Relaxed crystal structures

LiPd4H4 (I4/m), relaxed in r2SCAN:
{"group": "I4/m", "cell": {"a": 6.629, "c": 3.858}, "sites": [["Li", "2a", 0, 0, 0], ["Pd", "8h", 0.2011, 0.3982, 0], ["H", "8h", 0.1487, 0.69, 0]]}

KPdSn (P4/nmm), relaxed in r2SCAN:
{"group": "P4/nmm", "origin": 2, "cell": {"a": 4.834, "c": 7.622}, "sites": [["K", "2c", 0.25, 0.25, 0.6658], ["Pd", "2a", 0.75, 0.25, 0], ["Sn", "2c", 0.25, 0.25, 0.1486]]}

KPdPb (P4/nmm), relaxed in r2SCAN:
{"group": "P4/nmm", "origin": 2, "cell": {"a": 4.951, "c": 7.572}, "sites": [["K", "2c", 0.25, 0.25, 0.6733], ["Pd", "2a", 0.75, 0.25, 0], ["Pb", "2c", 0.25, 0.25, 0.1577]]}

KPdPb (P21/m), relaxed in r2SCAN:
{"group": "P2_1/m", "cell": {"a": 5.087, "b": 4.81, "c": 7.575, "beta": 87.46}, "sites": [["K", "2e", 0.2422, 0.25, 0.6681], ["Pd", "2e", 0.8212, 0.25, 0.0005], ["Pb", "2e", 0.3055, 0.25, 0.1492]]}

KPdSn (P21/m), relaxed in r2SCAN:
{"group": "P2_1/m", "cell": {"a": 4.949, "b": 4.736, "c": 7.589, "beta": 87.44}, "sites": [["K", "2e", 0.2435, 0.25, 0.6619], ["Pd", "2e", 0.8145, 0.25, -0.0006], ["Sn", "2e", 0.3012, 0.25, 0.1409]]}

CsPdSn (P21/m), relaxed in r2SCAN:
{"group": "P2_1/m", "cell": {"a": 5.053, "b": 4.716, "c": 8.694, "beta": 85.4}, "sites": [["Cs", "2e", 0.2385, 0.25, 0.6635], ["Pd", "2e", 0.8255, 0.25, 0.0009], ["Sn", "2e", 0.3083, 0.25, 0.1163]]}

NaPdGe (P4/nmm), relaxed in r2SCAN:
{"group": "P4/nmm", "origin": 2, "cell": {"a": 4.384, "c": 6.488}, "sites": [["Na", "2c", 0.25, 0.25, 0.6622], ["Pd", "2a", 0.75, 0.25, 0], ["Ge", "2c", 0.25, 0.25, 0.185]]}

CsPdPb (P21/m), relaxed in PBEsol:
{"group": "P2_1/m", "cell": {"a": 5.2, "b": 4.69, "c": 8.51, "beta": 83.96}, "sites": [["Cs", "2e", 0.2356, 0.25, 0.6679], ["Pd", "2e", 0.8391, 0.25, 0.0039], ["Pb", "2e", 0.3175, 0.25, 0.1256]]}

RbPdPb (P21/m), relaxed in PBEsol:
{"group": "P2_1/m", "cell": {"a": 5.133, "b": 4.739, "c": 7.959, "beta": 86.05}, "sites": [["Rb", "2e", 0.2369, 0.25, 0.6654], ["Pd", "2e", 0.8317, 0.25, 0.0018], ["Pb", "2e", 0.3131, 0.25, 0.137]]}

Rb2Pd2PbSn (Pm), relaxed in PBEsol:
{"group": "Pm", "cell": {"a": 5.053, "b": 4.717, "c": 7.942, "beta": 86.36}, "sites": [["Rb", "1a", 0.237, 0, 0.665], ["Rb", "1b", 0.7594, 0.5, 0.3396], ["Pd", "1a", 0.8198, 0, -0.0053], ["Pd", "1b", 0.1638, 0.5, 0.9933], ["Pb", "1a", 0.3014, 0, 0.1413], ["Sn", "1b", 0.6792, 0.5, 0.8757]]}

NaPdPb (P21/m), relaxed in PBEsol:
{"group": "P2_1/m", "cell": {"a": 4.767, "b": 4.686, "c": 6.701, "beta": 89.12}, "sites": [["Na", "2e", 0.2493, 0.25, 0.6894], ["Pd", "2e", 0.7895, 0.25, 0.0003], ["Pb", "2e", 0.2826, 0.25, 0.2007]]}

Rb2Pd2TlBi (Pm), relaxed in PBEsol:
{"group": "Pm", "cell": {"a": 5.114, "b": 4.774, "c": 7.838, "beta": 86.62}, "sites": [["Rb", "1a", 0.237, 0, 0.665], ["Rb", "1b", 0.7569, 0.5, 0.333], ["Pd", "1a", 0.8298, 0, 0.0067], ["Pd", "1b", 0.1707, 0.5, 1.004], ["Bi", "1a", 0.3144, 0, 0.1366], ["Tl", "1b", 0.6926, 0.5, 0.8545]]}

SrPdGe2 (Cmcm), relaxed in r2SCAN:
{"group": "Cmcm", "cell": {"a": 4.519, "b": 18.147, "c": 4.24}, "sites": [["Sr", "4c", 0, 0.1071, 0.25], ["Pd", "4c", 0, 0.3229, 0.25], ["Ge", "4c", 0, 0.4609, 0.25], ["Ge", "4c", 0, 0.7513, 0.25]]}
